Relaxed structures from a DFT study of Pt on Mo's site at the coherent twin boundary on (112) in Mo (Im-3m)

They can include metastable forms and reference structures, such as a clean host or a free molecule. Learned potentials proposed many of the starting structures, and made any amorphous part.

A guest at one site (Mo167Pt), relaxed in r2SCAN with the slip held:
168
Lattice="0 -8.9119 0 8.1861 4.4559 0 0 0 36.1514" pbc="T T T"
Mo 0.904 -6.684 1.234
Mo 3.634 -6.684 1.236
Mo 0.904 -2.228 1.235
Mo 3.632 -2.228 1.235
Mo 6.363 -2.228 1.236
Mo 6.362 2.228 1.239
Mo 2.726 -4.457 2.52
Mo 5.451 -4.455 2.521
Mo 2.726 0.001 2.52
Mo 5.451 -0.001 2.521
Mo 8.184 0.001 2.522
Mo 8.184 4.455 2.522
Mo 1.822 -6.684 3.817
Mo 1.822 -2.228 3.812
Mo 4.551 -2.228 3.809
Mo 7.27 -2.228 3.795
Mo 4.547 2.228 3.828
Mo 7.278 2.228 3.809
Mo 0.917 -4.459 5.088
Mo 3.647 -4.461 5.094
Mo 6.382 -4.453 5.093
Mo 0.917 0.003 5.088
Mo 3.647 0.005 5.094
Mo 6.382 -0.003 5.093
Mo 0.002 -6.684 6.353
Mo 2.712 -6.684 6.397
Mo 0.003 -2.228 6.378
Mo 2.73 -2.228 6.361
Mo 5.453 -2.228 6.385
Mo 5.474 2.228 6.391
Mo 1.841 -4.45 7.639
Mo 4.558 -4.464 7.623
Mo 7.304 -4.434 7.649
Mo 1.841 -0.006 7.639
Mo 4.558 0.008 7.623
Mo 7.304 -0.022 7.649
Pt 0.823 -6.684 8.986
Mo 3.685 -6.684 8.986
Mo 0.925 -2.228 8.986
Mo 3.62 -2.228 8.986
Mo 6.234 -2.228 8.986
Mo 6.396 2.228 8.986
Mo 1.841 -4.45 10.333
Mo 4.558 -4.464 10.349
Mo 7.304 -4.434 10.323
Mo 1.841 -0.006 10.333
Mo 4.558 0.008 10.349
Mo 7.304 -0.022 10.323
Mo 0.002 -6.684 11.619
Mo 2.712 -6.684 11.575
Mo 0.003 -2.228 11.594
Mo 2.73 -2.228 11.611
Mo 5.453 -2.228 11.587
Mo 5.474 2.228 11.581
Mo 0.917 -4.459 12.884
Mo 3.647 -4.461 12.878
Mo 6.382 -4.453 12.879
Mo 0.917 0.003 12.884
Mo 3.647 0.005 12.878
Mo 6.382 -0.003 12.879
Mo 4.547 2.228 14.144
Mo 1.822 -6.684 14.155
Mo 1.822 -2.228 14.16
Mo 4.551 -2.228 14.163
Mo 7.27 -2.228 14.177
Mo 7.278 2.228 14.163
Mo 8.184 0.001 15.45
Mo 8.184 4.455 15.45
Mo 2.726 -4.457 15.452
Mo 5.451 -4.455 15.451
Mo 2.726 0.001 15.452
Mo 5.451 -0.001 15.451
Mo 0.904 -6.684 16.738
Mo 3.634 -6.684 16.736
Mo 0.904 -2.228 16.737
Mo 3.632 -2.228 16.737
Mo 6.363 -2.228 16.736
Mo 6.362 2.228 16.733
Mo 1.814 -4.456 18.021
Mo 4.544 -4.456 18.022
Mo 7.271 -4.457 18.024
Mo 1.814 0 18.021
Mo 4.544 0 18.022
Mo 7.271 0.001 18.024
Mo 2.725 -6.684 19.307
Mo 2.724 -2.228 19.308
Mo 5.453 -2.228 19.306
Mo 8.183 -2.228 19.306
Mo 5.453 2.228 19.308
Mo 8.182 2.228 19.307
Mo 0.907 -4.456 20.594
Mo 3.635 -4.456 20.594
Mo 6.364 -4.456 20.594
Mo 0.907 0 20.594
Mo 3.635 0 20.594
Mo 6.364 0.001 20.594
Mo 1.812 -6.684 21.885
Mo 1.812 -2.228 21.885
Mo 4.541 -2.228 21.884
Mo 7.268 -2.228 21.885
Mo 4.54 2.228 21.884
Mo 7.268 2.228 21.885
Mo 2.718 -4.456 23.164
Mo 5.447 -4.456 23.164
Mo 8.176 -4.456 23.165
Mo 2.718 0 23.164
Mo 5.447 0 23.164
Mo 8.176 0 23.165
Mo 0.918 -6.684 24.452
Mo 3.646 -6.684 24.452
Mo 0.917 -2.228 24.451
Mo 3.646 -2.228 24.452
Mo 6.375 -2.228 24.451
Mo 6.375 2.228 24.451
Mo 1.819 -4.456 25.705
Mo 4.547 -4.456 25.704
Mo 7.276 -4.456 25.706
Mo 1.819 0 25.705
Mo 4.547 0 25.704
Mo 7.276 0 25.706
Mo 0.023 -6.684 27.062
Mo 2.754 -6.684 27.062
Mo 0.024 -2.228 27.062
Mo 2.754 -2.228 27.062
Mo 5.481 -2.228 27.062
Mo 5.482 2.228 27.062
Mo 1.819 -4.456 28.418
Mo 4.547 -4.456 28.419
Mo 7.276 -4.456 28.418
Mo 1.819 0 28.418
Mo 4.547 0 28.419
Mo 7.276 0 28.418
Mo 0.918 -6.684 29.672
Mo 3.646 -6.684 29.671
Mo 0.917 -2.228 29.672
Mo 3.646 -2.228 29.671
Mo 6.375 -2.228 29.672
Mo 6.375 2.228 29.672
Mo 2.718 -4.456 30.959
Mo 5.447 -4.456 30.959
Mo 8.176 -4.456 30.959
Mo 2.718 0 30.959
Mo 5.447 0 30.959
Mo 8.176 0 30.959
Mo 1.812 -6.684 32.239
Mo 1.812 -2.228 32.239
Mo 4.541 -2.228 32.239
Mo 7.268 -2.228 32.238
Mo 4.54 2.228 32.239
Mo 7.268 2.228 32.238
Mo 0.907 -4.456 33.529
Mo 3.635 -4.456 33.529
Mo 6.364 -4.456 33.529
Mo 0.907 0 33.529
Mo 3.635 0 33.529
Mo 6.364 0.001 33.529
Mo 2.725 -6.684 34.817
Mo 2.724 -2.228 34.815
Mo 5.453 -2.228 34.817
Mo 8.183 -2.228 34.817
Mo 5.453 2.228 34.816
Mo 8.182 2.228 34.816
Mo 1.814 -4.456 36.103
Mo 4.544 -4.456 36.101
Mo 7.271 -4.457 36.1
Mo 1.814 0 36.103
Mo 4.544 0 36.101
Mo 7.271 0.001 36.1

A guest at one site (Mo167Pt), relaxed in r2SCAN with the slip held:
168
Lattice="0 -8.9119 0 8.1861 4.4559 0 0 0 36.1514" pbc="T T T"
Mo 0.904 -6.683 1.236
Mo 3.633 -6.685 1.235
Mo 0.904 -2.229 1.236
Mo 3.633 -2.227 1.235
Mo 6.361 -2.229 1.234
Mo 6.361 2.229 1.234
Mo 2.727 -4.456 2.523
Mo 5.46 -4.456 2.519
Mo 8.179 -4.456 2.512
Mo 2.73 0 2.517
Mo 5.446 0 2.537
Mo 8.18 0 2.518
Mo 1.826 -6.683 3.812
Mo 1.826 -2.229 3.812
Mo 4.561 -2.222 3.815
Mo 7.285 -2.224 3.812
Mo 4.561 2.222 3.815
Mo 7.285 2.224 3.812
Mo 0.906 0 5.037
Mo 0.929 -4.456 5.09
Mo 3.672 -4.456 5.07
Mo 6.38 -4.456 5.103
Mo 3.631 0 5.126
Mo 6.411 0 5.109
Mo 0.034 -6.729 6.405
Mo 2.762 -6.648 6.364
Mo 2.762 -2.264 6.364
Mo 0.034 -2.183 6.405
Mo 5.476 -2.225 6.376
Mo 5.476 2.225 6.376
Mo 1.844 -4.456 7.61
Pt 1.884 0 7.6
Mo 4.645 0 7.637
Mo 7.342 0 7.643
Mo 4.557 -4.456 7.651
Mo 7.257 -4.456 7.661
Mo 3.619 -6.736 8.947
Mo 3.619 -2.176 8.947
Mo 0.866 -6.674 9.022
Mo 0.866 -2.237 9.022
Mo 6.354 -2.226 8.999
Mo 6.354 2.226 8.999
Mo 1.819 -4.456 10.316
Mo 4.527 -4.456 10.333
Mo 1.802 0 10.297
Mo 7.262 0 10.349
Mo 7.268 -4.456 10.369
Mo 4.561 0 10.357
Mo 2.715 -6.697 11.595
Mo 2.715 -2.215 11.595
Mo 5.436 -2.228 11.599
Mo 8.178 -2.226 11.589
Mo 5.436 2.228 11.599
Mo 8.178 2.226 11.589
Mo 0.915 -4.456 12.876
Mo 3.633 -4.456 12.875
Mo 6.362 -4.456 12.886
Mo 0.903 0 12.888
Mo 3.627 0 12.872
Mo 6.369 0 12.889
Mo 1.816 -6.684 14.16
Mo 1.816 -2.228 14.16
Mo 4.545 -2.229 14.164
Mo 7.272 -2.226 14.162
Mo 4.545 2.229 14.164
Mo 7.272 2.226 14.162
Mo 2.723 -4.456 15.449
Mo 5.448 0 15.449
Mo 5.449 -4.456 15.451
Mo 8.181 -4.456 15.451
Mo 2.722 0 15.451
Mo 8.183 0 15.453
Mo 0.905 -6.684 16.738
Mo 3.635 -6.684 16.738
Mo 0.905 -2.228 16.738
Mo 3.635 -2.228 16.738
Mo 6.365 -2.228 16.738
Mo 6.365 2.228 16.738
Mo 1.819 -4.456 18.024
Mo 4.547 -4.456 18.022
Mo 7.275 -4.456 18.023
Mo 1.819 0 18.022
Mo 4.548 0 18.023
Mo 7.275 0 18.022
Mo 0.003 -6.684 19.307
Mo 2.731 -6.684 19.307
Mo 0.003 -2.228 19.307
Mo 2.731 -2.228 19.307
Mo 5.459 -2.228 19.308
Mo 5.459 2.228 19.308
Mo 0.914 -4.456 20.594
Mo 3.644 -4.456 20.595
Mo 6.373 -4.456 20.594
Mo 0.915 0 20.595
Mo 3.644 0 20.594
Mo 6.373 0 20.595
Mo 1.822 -6.684 21.885
Mo 1.822 -2.228 21.885
Mo 4.55 -2.228 21.884
Mo 7.279 -2.228 21.885
Mo 4.55 2.228 21.884
Mo 7.279 2.228 21.885
Mo 0 -4.456 23.164
Mo 2.729 -4.456 23.164
Mo 5.457 -4.456 23.164
Mo 0 0 23.164
Mo 2.729 0 23.164
Mo 5.457 0 23.164
Mo 0.928 -6.684 24.451
Mo 3.656 -6.684 24.452
Mo 0.928 -2.228 24.451
Mo 3.656 -2.228 24.452
Mo 6.385 -2.228 24.451
Mo 6.385 2.228 24.451
Mo 1.831 -4.456 25.706
Mo 4.559 -4.456 25.705
Mo 7.288 -4.456 25.705
Mo 1.83 0 25.706
Mo 4.56 0 25.706
Mo 7.288 0 25.706
Mo 0.025 -6.684 27.06
Mo 2.753 -6.684 27.06
Mo 0.025 -2.228 27.06
Mo 2.753 -2.228 27.06
Mo 5.484 -2.228 27.061
Mo 5.484 2.228 27.061
Mo 1.807 -4.456 28.418
Mo 4.535 -4.456 28.419
Mo 7.265 -4.456 28.417
Mo 1.807 0 28.419
Mo 4.536 0 28.418
Mo 7.264 0 28.42
Mo 0.907 -6.684 29.67
Mo 3.636 -6.684 29.671
Mo 0.907 -2.228 29.67
Mo 3.636 -2.228 29.671
Mo 6.364 -2.228 29.67
Mo 6.364 2.228 29.67
Mo 2.707 -4.456 30.959
Mo 5.436 -4.456 30.958
Mo 8.164 -4.456 30.959
Mo 2.708 0 30.958
Mo 5.435 0 30.959
Mo 8.165 0 30.958
Mo 1.802 -6.684 32.237
Mo 1.802 -2.228 32.237
Mo 4.531 -2.229 32.239
Mo 7.259 -2.228 32.237
Mo 4.531 2.229 32.239
Mo 7.259 2.228 32.237
Mo 0.897 -4.456 33.529
Mo 3.626 -4.456 33.527
Mo 6.356 -4.456 33.53
Mo 0.899 0 33.528
Mo 3.626 0 33.529
Mo 6.355 0 33.529
Mo 2.717 -6.684 34.816
Mo 2.717 -2.227 34.816
Mo 5.446 -2.228 34.815
Mo 8.174 -2.227 34.813
Mo 5.446 2.228 34.815
Mo 8.174 2.227 34.813
Mo 1.81 -4.456 36.099
Mo 4.536 -4.456 36.101
Mo 7.267 -4.456 36.1
Mo 1.811 0 36.102
Mo 4.54 0 36.101
Mo 7.265 0 36.104

A guest at one site (Mo167Pt), relaxed in r2SCAN with the slip held:
168
Lattice="0 -8.9119 0 8.1861 4.4559 0 0 0 36.1514" pbc="T T T"
Mo 0.912 -6.684 1.232
Mo 0.909 -2.228 1.236
Mo 3.641 -2.228 1.234
Mo 6.361 -2.228 1.224
Mo 6.365 2.228 1.232
Mo 3.629 -6.684 1.251
Mo 0 -4.455 2.519
Mo 2.733 -4.462 2.521
Mo 5.457 -4.458 2.519
Mo 0 -0.001 2.519
Mo 2.733 0.006 2.521
Mo 5.457 0.002 2.519
Mo 1.796 -6.684 3.847
Mo 1.837 -2.228 3.797
Mo 4.549 -2.228 3.816
Mo 7.266 -2.228 3.761
Mo 4.579 2.228 3.826
Mo 7.277 2.228 3.808
Mo 3.654 -4.463 5.086
Mo 0.935 -4.408 5.064
Mo 6.405 -4.419 5.114
Mo 0.935 -0.048 5.064
Mo 3.654 0.007 5.086
Mo 6.405 -0.037 5.114
Pt 0.032 -6.684 6.389
Mo 2.78 -6.684 6.365
Mo 2.703 -2.228 6.387
Mo 5.406 -2.228 6.376
Mo 5.476 2.228 6.384
Mo 8.172 2.228 6.376
Mo 1.785 -4.493 7.598
Mo 4.547 -4.455 7.631
Mo 1.785 0.037 7.598
Mo 4.547 -0.001 7.631
Mo 7.254 -4.483 7.671
Mo 7.254 0.027 7.671
Mo 0.923 -6.684 9.039
Mo 3.637 -6.684 8.982
Mo 0.891 -2.228 8.979
Mo 3.604 -2.228 8.976
Mo 6.361 -2.228 8.959
Mo 6.336 2.228 9.009
Mo 1.823 -4.465 10.324
Mo 4.549 -4.452 10.341
Mo 7.275 -4.461 10.345
Mo 1.823 0.009 10.324
Mo 4.549 -0.004 10.341
Mo 7.275 0.005 10.345
Mo 2.73 -6.684 11.607
Mo 2.718 -2.228 11.594
Mo 5.454 -2.228 11.59
Mo 8.179 -2.228 11.584
Mo 5.448 2.228 11.606
Mo 8.185 2.228 11.59
Mo 0.919 -4.457 12.881
Mo 3.646 -4.452 12.877
Mo 6.376 -4.455 12.883
Mo 0.919 0.001 12.881
Mo 3.646 -0.004 12.877
Mo 6.376 -0.001 12.883
Mo 1.822 -6.684 14.158
Mo 1.824 -2.228 14.16
Mo 4.553 -2.228 14.16
Mo 7.28 -2.228 14.161
Mo 4.553 2.228 14.167
Mo 7.283 2.228 14.162
Mo -0.001 -4.456 15.453
Mo 2.727 -4.455 15.451
Mo 5.455 -4.456 15.45
Mo -0.001 0 15.453
Mo 2.727 -0.001 15.451
Mo 5.455 0 15.45
Mo 0.909 -6.684 16.738
Mo 3.637 -6.684 16.737
Mo 0.908 -2.228 16.738
Mo 3.638 -2.228 16.737
Mo 6.366 -2.228 16.738
Mo 6.367 2.228 16.74
Mo 1.819 -4.456 18.022
Mo 4.548 -4.456 18.023
Mo 7.275 -4.455 18.022
Mo 1.819 0 18.022
Mo 4.548 0 18.023
Mo 7.275 0 18.022
Mo 0.001 -6.684 19.307
Mo 2.729 -6.684 19.308
Mo 0.001 -2.228 19.308
Mo 2.729 -2.228 19.307
Mo 5.457 -2.228 19.308
Mo 5.457 2.228 19.307
Mo 0.91 -4.456 20.594
Mo 3.639 -4.456 20.594
Mo 6.368 -4.456 20.594
Mo 0.91 0 20.594
Mo 3.639 0 20.594
Mo 6.368 0 20.594
Mo 1.815 -6.684 21.885
Mo 1.815 -2.228 21.885
Mo 4.543 -2.228 21.884
Mo 7.272 -2.228 21.885
Mo 4.544 2.228 21.885
Mo 7.272 2.228 21.885
Mo 2.72 -4.456 23.164
Mo 5.449 -4.456 23.164
Mo 8.177 -4.456 23.164
Mo 2.72 0 23.164
Mo 5.449 0 23.164
Mo 8.177 0 23.164
Mo 0.917 -6.684 24.451
Mo 3.646 -6.684 24.451
Mo 0.917 -2.228 24.451
Mo 3.646 -2.228 24.451
Mo 6.374 -2.228 24.451
Mo 6.374 2.228 24.452
Mo 1.817 -4.456 25.706
Mo 4.545 -4.456 25.705
Mo 7.274 -4.456 25.705
Mo 1.817 0 25.706
Mo 4.545 0 25.705
Mo 7.274 0 25.705
Mo 0.012 -6.684 27.061
Mo 2.742 -6.684 27.061
Mo 0.013 -2.228 27.062
Mo 2.742 -2.228 27.06
Mo 5.47 -2.228 27.062
Mo 5.471 2.228 27.062
Mo 1.814 -4.456 28.418
Mo 4.544 -4.455 28.417
Mo 7.272 -4.456 28.419
Mo 1.814 0 28.418
Mo 4.544 -0.001 28.417
Mo 7.272 0 28.419
Mo 0.916 -6.684 29.672
Mo 3.644 -6.684 29.673
Mo 0.916 -2.228 29.672
Mo 3.644 -2.228 29.672
Mo 6.373 -2.228 29.672
Mo 6.373 2.228 29.672
Mo 2.72 -4.456 30.96
Mo 5.447 -4.456 30.959
Mo 8.177 -4.456 30.959
Mo 2.72 0 30.96
Mo 5.447 0 30.959
Mo 8.177 0 30.959
Mo 1.814 -6.684 32.238
Mo 1.813 -2.228 32.237
Mo 4.543 -2.228 32.24
Mo 7.272 -2.228 32.238
Mo 4.542 2.228 32.239
Mo 7.27 2.228 32.239
Mo 0.91 -4.456 33.53
Mo 3.638 -4.455 33.529
Mo 6.368 -4.458 33.527
Mo 0.91 0 33.53
Mo 3.638 0 33.529
Mo 6.368 0.002 33.527
Mo 0 -6.684 34.817
Mo 2.73 -6.684 34.817
Mo 0.001 -2.228 34.815
Mo 2.728 -2.228 34.817
Mo 5.459 -2.228 34.815
Mo 5.456 2.228 34.82
Mo 1.822 -4.457 36.101
Mo 4.55 -4.456 36.099
Mo 7.278 -4.456 36.103
Mo 1.822 0.001 36.101
Mo 4.55 0 36.099
Mo 7.278 0 36.103

A guest at one site (Mo167Pt), relaxed in r2SCAN with the slip held:
168
Lattice="0 -8.9119 0 8.1861 4.4559 0 0 0 36.1514" pbc="T T T"
Pt 0.91 -6.684 1.234
Mo 3.695 -6.684 1.234
Mo 0.91 -2.228 1.235
Mo 3.625 -2.228 1.236
Mo 6.311 -2.228 1.235
Mo 6.38 2.228 1.229
Mo 2.699 -4.497 2.496
Mo 5.456 -4.454 2.522
Mo 2.699 0.041 2.496
Mo 5.456 -0.002 2.522
Mo 8.166 0.046 2.545
Mo 8.166 4.41 2.545
Mo 1.827 -2.228 3.813
Mo 4.525 -2.228 3.794
Mo 7.311 -2.228 3.768
Mo 4.556 2.228 3.811
Mo 7.269 2.228 3.825
Mo 1.839 -6.684 3.864
Mo 0.917 -4.455 5.09
Mo 3.647 -4.452 5.088
Mo 6.372 -4.45 5.088
Mo 0.917 -0.001 5.09
Mo 3.647 -0.004 5.088
Mo 6.372 -0.006 5.088
Mo 2.724 -6.684 6.392
Mo 2.722 -2.228 6.377
Mo 5.463 -2.228 6.355
Mo 8.175 -2.228 6.379
Mo 5.446 2.228 6.374
Mo 8.179 2.228 6.373
Mo 1.821 -4.454 7.626
Mo 4.549 -4.454 7.629
Mo 7.277 -4.456 7.631
Mo 1.821 -0.002 7.626
Mo 4.549 -0.002 7.629
Mo 7.277 0 7.631
Mo 0.896 -6.684 8.988
Mo 3.626 -6.684 8.979
Mo 0.901 -2.228 8.989
Mo 3.63 -2.228 8.981
Mo 6.355 -2.228 8.984
Mo 6.358 2.228 8.985
Mo 1.825 -4.455 10.342
Mo 4.554 -4.456 10.343
Mo 7.281 -4.455 10.343
Mo 1.825 -0.001 10.342
Mo 4.554 0 10.343
Mo 7.281 -0.001 10.343
Mo 2.721 -6.684 11.596
Mo 2.724 -2.228 11.596
Mo 5.451 -2.228 11.595
Mo 8.18 -2.228 11.596
Mo 5.451 2.228 11.594
Mo 8.18 2.228 11.595
Mo 0.919 -4.455 12.882
Mo 3.648 -4.456 12.882
Mo 6.377 -4.456 12.883
Mo 0.919 -0.001 12.882
Mo 3.648 0 12.882
Mo 6.377 0 12.883
Mo 1.824 -6.684 14.162
Mo 1.823 -2.228 14.162
Mo 4.553 -2.228 14.162
Mo 7.281 -2.228 14.162
Mo 4.552 2.228 14.161
Mo 7.281 2.228 14.161
Mo 2.727 -4.456 15.452
Mo 5.456 -4.456 15.452
Mo 8.185 -4.456 15.453
Mo 2.727 0 15.452
Mo 5.456 0 15.452
Mo 8.185 0 15.453
Mo 0.908 -6.684 16.739
Mo 3.637 -6.684 16.739
Mo 0.908 -2.228 16.739
Mo 3.637 -2.228 16.739
Mo 6.366 -2.228 16.739
Mo 6.366 2.228 16.739
Mo 1.819 -4.456 18.023
Mo 4.547 -4.456 18.023
Mo 7.276 -4.456 18.023
Mo 1.819 0 18.023
Mo 4.547 0 18.023
Mo 7.276 0 18.023
Mo 0 -6.684 19.308
Mo 2.729 -6.684 19.308
Mo 0.001 -2.228 19.308
Mo 2.729 -2.228 19.308
Mo 5.458 -2.228 19.308
Mo 5.458 2.228 19.308
Mo 0.91 -4.456 20.595
Mo 3.639 -4.456 20.594
Mo 6.368 -4.456 20.594
Mo 0.91 0 20.595
Mo 3.639 0 20.594
Mo 6.368 0 20.594
Mo 1.814 -6.684 21.885
Mo 1.814 -2.228 21.885
Mo 4.543 -2.228 21.885
Mo 7.272 -2.228 21.885
Mo 4.543 2.228 21.885
Mo 7.271 2.228 21.885
Mo 2.719 -4.456 23.165
Mo 5.448 -4.456 23.164
Mo 8.177 -4.456 23.164
Mo 2.719 0 23.165
Mo 5.448 0 23.164
Mo 8.177 0 23.164
Mo 0.915 -6.684 24.452
Mo 3.645 -6.684 24.451
Mo 0.915 -2.228 24.451
Mo 3.644 -2.228 24.451
Mo 6.374 -2.228 24.451
Mo 6.374 2.228 24.451
Mo 1.816 -4.456 25.706
Mo 4.545 -4.456 25.704
Mo 7.272 -4.456 25.705
Mo 1.816 0 25.706
Mo 4.545 0 25.704
Mo 7.272 0 25.705
Mo 0.011 -6.684 27.063
Mo 2.739 -6.684 27.06
Mo 0.01 -2.228 27.062
Mo 2.739 -2.228 27.061
Mo 5.468 -2.228 27.062
Mo 5.468 2.228 27.062
Mo 1.814 -4.456 28.42
Mo 4.542 -4.456 28.417
Mo 7.271 -4.457 28.415
Mo 1.814 0 28.42
Mo 4.542 0.001 28.417
Mo 7.271 0.002 28.415
Mo 0.916 -6.684 29.672
Mo 3.646 -6.684 29.674
Mo 0.916 -2.228 29.671
Mo 3.643 -2.228 29.672
Mo 6.373 -2.228 29.674
Mo 6.371 2.228 29.678
Mo 2.722 -4.457 30.959
Mo 5.449 -4.456 30.958
Mo 8.178 -4.457 30.961
Mo 2.722 0.001 30.959
Mo 5.449 0 30.958
Mo 8.178 0.001 30.961
Mo 1.817 -6.684 32.235
Mo 1.815 -2.228 32.24
Mo 4.547 -2.228 32.24
Mo 7.267 -2.228 32.225
Mo 7.272 2.228 32.236
Mo 4.533 2.228 32.257
Mo 0.912 -4.455 33.527
Mo 3.645 -4.462 33.53
Mo 6.369 -4.459 33.529
Mo 0.912 -0.001 33.527
Mo 3.645 0.006 33.53
Mo 6.369 0.003 33.529
Mo 2.742 -2.228 34.801
Mo 5.456 -2.228 34.818
Mo 8.173 -2.228 34.762
Mo 5.487 2.228 34.832
Mo 8.184 2.228 34.814
Mo 2.7 -6.684 34.862
Mo 4.55 -4.458 36.098
Mo 1.839 -4.411 36.075
Mo 7.309 -4.414 36.124
Mo 1.839 -0.045 36.075
Mo 4.55 0.002 36.098
Mo 7.309 -0.041 36.124

A guest at one site (Mo167Pt), relaxed in r2SCAN with the slip held:
168
Lattice="0 -8.9119 0 8.1861 4.4559 0 0 0 36.1514" pbc="T T T"
Mo 3.606 -6.725 1.209
Mo 3.606 -2.186 1.209
Mo 6.365 -2.23 1.234
Mo 6.365 2.23 1.234
Mo 0.888 -6.639 1.258
Mo 0.888 -2.273 1.258
Mo 2.73 -4.456 2.521
Mo 5.429 -4.456 2.503
Mo 0.026 0 2.477
Mo 5.458 0 2.516
Mo 8.172 0 2.536
Mo 2.737 0 2.574
Mo 1.822 -6.684 3.812
Mo 1.822 -2.228 3.812
Mo 4.551 -2.231 3.809
Mo 7.275 -2.232 3.81
Mo 4.551 2.231 3.809
Mo 7.275 2.232 3.81
Mo 0.918 -4.456 5.086
Mo 3.647 -4.456 5.091
Mo 6.385 -4.456 5.071
Mo 0.913 0 5.09
Mo 3.654 0 5.101
Mo 6.37 0 5.089
Mo 2.72 -6.684 6.373
Mo 2.72 -2.228 6.373
Mo 5.449 -2.229 6.378
Mo 8.177 -2.229 6.376
Mo 5.449 2.229 6.378
Mo 8.177 2.229 6.376
Mo 1.824 -4.456 7.632
Mo 4.553 -4.456 7.624
Mo 7.278 -4.456 7.627
Mo 1.821 0 7.627
Mo 4.55 0 7.632
Mo 7.283 0 7.629
Mo 0.899 -6.685 8.985
Mo 3.628 -6.682 8.989
Mo 0.899 -2.227 8.985
Mo 3.628 -2.23 8.989
Mo 6.357 -2.227 8.986
Mo 6.357 2.227 8.986
Mo 1.825 -4.456 10.345
Mo 4.554 -4.456 10.341
Mo 7.282 -4.456 10.342
Mo 1.826 0 10.342
Mo 4.554 0 10.344
Mo 7.283 0 10.342
Mo 2.724 -6.684 11.596
Mo 2.724 -2.228 11.596
Mo 5.452 -2.229 11.597
Mo 8.181 -2.228 11.596
Mo 5.452 2.229 11.597
Mo 8.181 2.228 11.596
Mo 0.92 -4.456 12.884
Mo 3.649 -4.456 12.884
Mo 6.377 -4.456 12.883
Mo 0.921 0 12.883
Mo 3.648 0 12.883
Mo 6.378 0 12.884
Mo 1.824 -6.684 14.162
Mo 1.824 -2.228 14.162
Mo 4.553 -2.228 14.162
Mo 7.282 -2.228 14.163
Mo 4.553 2.228 14.162
Mo 7.282 2.228 14.163
Mo -0.001 -4.456 15.453
Mo 2.728 -4.456 15.453
Mo 5.457 -4.456 15.453
Mo -0.001 0 15.453
Mo 2.728 0 15.453
Mo 5.457 0 15.453
Mo 0.909 -6.684 16.74
Mo 3.638 -6.684 16.739
Mo 0.909 -2.228 16.74
Mo 3.638 -2.228 16.739
Mo 6.366 -2.228 16.739
Mo 6.366 2.228 16.739
Mo 1.819 -4.456 18.024
Mo 4.548 -4.456 18.024
Mo 7.276 -4.456 18.024
Mo 1.819 0 18.024
Mo 4.548 0 18.024
Mo 7.277 0 18.024
Mo 0 -6.684 19.308
Mo 2.729 -6.684 19.308
Mo 0 -2.228 19.308
Mo 2.729 -2.228 19.308
Mo 5.458 -2.228 19.308
Mo 5.458 2.228 19.308
Mo 0.91 -4.456 20.594
Mo 3.639 -4.456 20.595
Mo 6.367 -4.456 20.595
Mo 0.91 0 20.594
Mo 3.639 0 20.595
Mo 6.368 0 20.594
Mo 1.814 -6.684 21.885
Mo 1.814 -2.228 21.885
Mo 4.542 -2.228 21.885
Mo 7.271 -2.228 21.885
Mo 4.542 2.228 21.885
Mo 7.271 2.228 21.885
Mo 2.718 -4.456 23.164
Mo 5.447 -4.456 23.164
Mo 8.176 -4.456 23.164
Mo 2.718 0 23.165
Mo 5.447 0 23.165
Mo 8.176 0 23.164
Mo 0.915 -6.684 24.452
Mo 3.643 -6.684 24.452
Mo 0.915 -2.228 24.452
Mo 3.643 -2.228 24.452
Mo 6.372 -2.227 24.45
Mo 6.372 2.227 24.45
Mo 1.813 -4.456 25.703
Mo 4.541 -4.456 25.705
Mo 7.27 -4.456 25.703
Mo 1.812 0 25.706
Mo 4.542 0 25.706
Mo 7.27 0 25.707
Mo 0.01 -6.682 27.059
Mo 2.739 -6.685 27.063
Mo 0.01 -2.23 27.059
Mo 2.739 -2.227 27.063
Mo 5.467 -2.229 27.062
Mo 5.467 2.229 27.062
Mo 1.814 -4.456 28.416
Mo 4.541 -4.456 28.419
Mo 7.275 -4.456 28.415
Mo 1.817 0 28.42
Mo 4.546 0 28.421
Mo 7.271 0 28.423
Mo 0.918 -6.684 29.675
Mo 3.648 -6.685 29.672
Mo 0.918 -2.228 29.675
Mo 3.648 -2.227 29.672
Mo 6.375 -2.227 29.67
Mo 6.375 2.227 29.67
Mo 8.17 -4.456 30.946
Mo 2.72 -4.456 30.961
Mo 5.454 -4.456 30.959
Mo 2.725 0 30.958
Mo 5.439 0 30.977
Mo 8.177 0 30.957
Mo 1.816 -6.684 32.236
Mo 1.816 -2.228 32.236
Mo 4.549 -2.224 32.238
Mo 7.273 -2.225 32.239
Mo 4.549 2.224 32.238
Mo 7.273 2.225 32.239
Mo 0.909 -4.456 33.526
Mo 3.653 -4.456 33.511
Mo 6.366 -4.456 33.531
Mo 0.901 0 33.473
Mo 6.396 0 33.545
Mo 3.612 0 33.571
Mo 0.032 -6.725 34.839
Mo 2.75 -6.639 34.79
Mo 2.75 -2.273 34.79
Mo 0.032 -2.186 34.839
Mo 5.459 -2.226 34.814
Mo 5.459 2.226 34.814
Mo 1.819 -4.456 36.1
Mo 4.534 -4.456 36.103
Mo 7.221 -4.456 36.099
Pt 1.819 0 36.1
Mo 4.603 0 36.1
Mo 7.29 0 36.096
